Relaxed surfaces of MgNi2SnIn2 (R3m)

Miller indices refer to the conventional cell with roughly a = 4.3 Å, c = 21.1 Å. A slab's termination, or an adsorbate's site, needn't be the most stable one. Unless it was free, the lattice is the bulk crystal's, which may come from another functional.

A (0001) slab (4 In, 2 Mg, 4 Ni and 2 Sn atoms), relaxed in RPBE with the first 6 atoms held:
12
Lattice="4.4459 0 0 -2.2229 3.8502 0 0 0 26.7513" pbc="T T F"
In 2.223 1.283 10.575
Ni 0 2.567 11.636
In 0 0 12.398
Sn 0 2.567 14.354
Ni 0 0 15.069
Mg 2.223 1.283 16.051
Sn 0 0 7.244
Ni 2.223 1.283 7.886
Mg 0 2.567 8.88
In 0 0 17.776
Ni 2.223 1.283 18.777
In 0 2.567 19.647

A (0001) slab with H added as an adsorbate (1 H, 12 In, 6 Mg, 12 Ni and 6 Sn atoms), relaxed in RPBE with the first 27 atoms held:
37
Lattice="0 7.7005 0 -6.6688 3.8502 0 0 0 26.7513" pbc="T T F"
Sn 0 0 5.994
Sn -2.223 3.85 5.994
Sn -4.446 7.7 5.994
Ni -2.223 1.283 6.636
Ni -4.446 5.134 6.636
Ni 0 5.134 6.636
Mg -4.446 2.567 7.63
Mg 0 2.567 7.63
Mg -2.223 6.417 7.63
In -2.223 1.283 9.325
In -4.446 5.134 9.325
In 0 5.134 9.325
Ni -4.446 2.567 10.386
Ni 0 2.567 10.386
Ni -2.223 6.417 10.386
In 0 0 11.148
In -2.223 3.85 11.148
In -4.446 7.7 11.148
Sn -4.446 2.567 13.104
Sn 0 2.567 13.104
Sn -2.223 6.417 13.104
Ni 0 0 13.819
Ni -2.223 3.85 13.819
Ni -4.446 7.7 13.819
Mg -2.223 1.283 14.801
Mg -4.446 5.134 14.801
Mg 0 5.134 14.801
In -2.235 3.849 16.508
In -6.645 3.864 16.513
In -4.452 7.691 16.508
Ni -0.011 5.142 17.518
Ni -2.221 8.97 17.518
Ni -4.449 5.132 17.67
In -0.021 2.589 18.367
In -2.216 6.421 18.388
In -4.437 10.238 18.367
H -4.097 5.335 19.165

A (0001) slab with H added as an adsorbate (1 H, 12 In, 6 Mg, 12 Ni and 6 Sn atoms), relaxed in RPBE with the first 27 atoms held:
37
Lattice="0 7.7005 0 -6.6688 3.8502 0 0 0 26.7513" pbc="T T F"
In -4.446 2.567 5.855
In 0 2.567 5.855
In -2.223 6.417 5.855
Ni -2.223 1.283 6.724
Ni -4.446 5.134 6.724
Ni 0 5.134 6.724
In 0 0 7.725
In -2.223 3.85 7.725
In -4.446 7.7 7.725
Mg -2.223 1.283 9.451
Mg -4.446 5.134 9.451
Mg 0 5.134 9.451
Ni 0 0 10.432
Ni -2.223 3.85 10.432
Ni -4.446 7.7 10.432
Sn -4.446 2.567 11.148
Sn 0 2.567 11.148
Sn -2.223 6.417 11.148
In 0 0 13.104
In -2.223 3.85 13.104
In -4.446 7.7 13.104
Ni -4.446 2.567 13.865
Ni 0 2.567 13.865
Ni -2.223 6.417 13.865
In -2.223 1.283 14.926
In -4.446 5.134 14.926
In 0 5.134 14.926
Mg 0 2.594 16.603
Mg -2.203 6.406 16.603
Mg -4.469 10.254 16.603
Ni -2.236 1.299 17.61
Ni -4.466 5.138 17.61
Ni -6.66 8.979 17.704
Sn -0.013 0.041 18.22
Sn -2.265 3.841 18.22
Sn -4.412 7.681 18.274
H -6.177 8.7 19.147

A (0001) slab with CO added as an adsorbate (1 C, 12 In, 6 Mg, 12 Ni, 1 O and 6 Sn atoms), relaxed in RPBE with the first 27 atoms held:
38
Lattice="0 7.7005 0 -6.6688 3.8502 0 0 0 26.7513" pbc="T T F"
Sn 0 0 5.994
Sn -2.223 3.85 5.994
Sn -4.446 7.7 5.994
Ni -2.223 1.283 6.636
Ni -4.446 5.134 6.636
Ni 0 5.134 6.636
Mg -4.446 2.567 7.63
Mg 0 2.567 7.63
Mg -2.223 6.417 7.63
In -2.223 1.283 9.325
In -4.446 5.134 9.325
In 0 5.134 9.325
Ni -4.446 2.567 10.386
Ni 0 2.567 10.386
Ni -2.223 6.417 10.386
In 0 0 11.148
In -2.223 3.85 11.148
In -4.446 7.7 11.148
Sn -4.446 2.567 13.104
Sn 0 2.567 13.104
Sn -2.223 6.417 13.104
Ni 0 0 13.819
Ni -2.223 3.85 13.819
Ni -4.446 7.7 13.819
Mg -2.223 1.283 14.801
Mg -4.446 5.134 14.801
Mg 0 5.134 14.801
In -6.616 3.881 16.513
In -2.276 3.881 16.513
In -4.446 7.639 16.513
Ni -2.223 1.283 17.479
Ni 0 5.133 17.479
Ni -4.446 5.134 17.869
In -0.109 2.629 18.252
In -2.114 6.48 18.252
In -4.446 10.142 18.252
C -4.446 5.134 19.644
O -4.446 5.134 20.814

A (0001) slab with CO added as an adsorbate (1 C, 12 In, 6 Mg, 12 Ni, 1 O and 6 Sn atoms), relaxed in RPBE with the first 27 atoms held:
38
Lattice="0 7.7005 0 -6.6688 3.8502 0 0 0 26.7513" pbc="T T F"
In -4.446 2.567 5.855
In 0 2.567 5.855
In -2.223 6.417 5.855
Ni -2.223 1.283 6.724
Ni -4.446 5.134 6.724
Ni 0 5.134 6.724
In 0 0 7.725
In -2.223 3.85 7.725
In -4.446 7.7 7.725
Mg -2.223 1.283 9.451
Mg -4.446 5.134 9.451
Mg 0 5.134 9.451
Ni 0 0 10.432
Ni -2.223 3.85 10.432
Ni -4.446 7.7 10.432
Sn -4.446 2.567 11.148
Sn 0 2.567 11.148
Sn -2.223 6.417 11.148
In 0 0 13.104
In -2.223 3.85 13.104
In -4.446 7.7 13.104
Ni -4.446 2.567 13.865
Ni 0 2.567 13.865
Ni -2.223 6.417 13.865
In -2.223 1.283 14.926
In -4.446 5.134 14.926
In 0 5.134 14.926
Mg -4.385 2.531 16.6
Mg -0.061 2.531 16.6
Mg -2.223 6.488 16.6
Ni -4.446 5.133 17.599
Ni 0 5.133 17.599
Ni -2.223 1.283 17.939
Sn -6.557 3.785 18.197
Sn -2.223 3.98 18.196
Sn -4.558 7.635 18.197
C -2.224 1.285 19.716
O -2.224 1.286 20.882
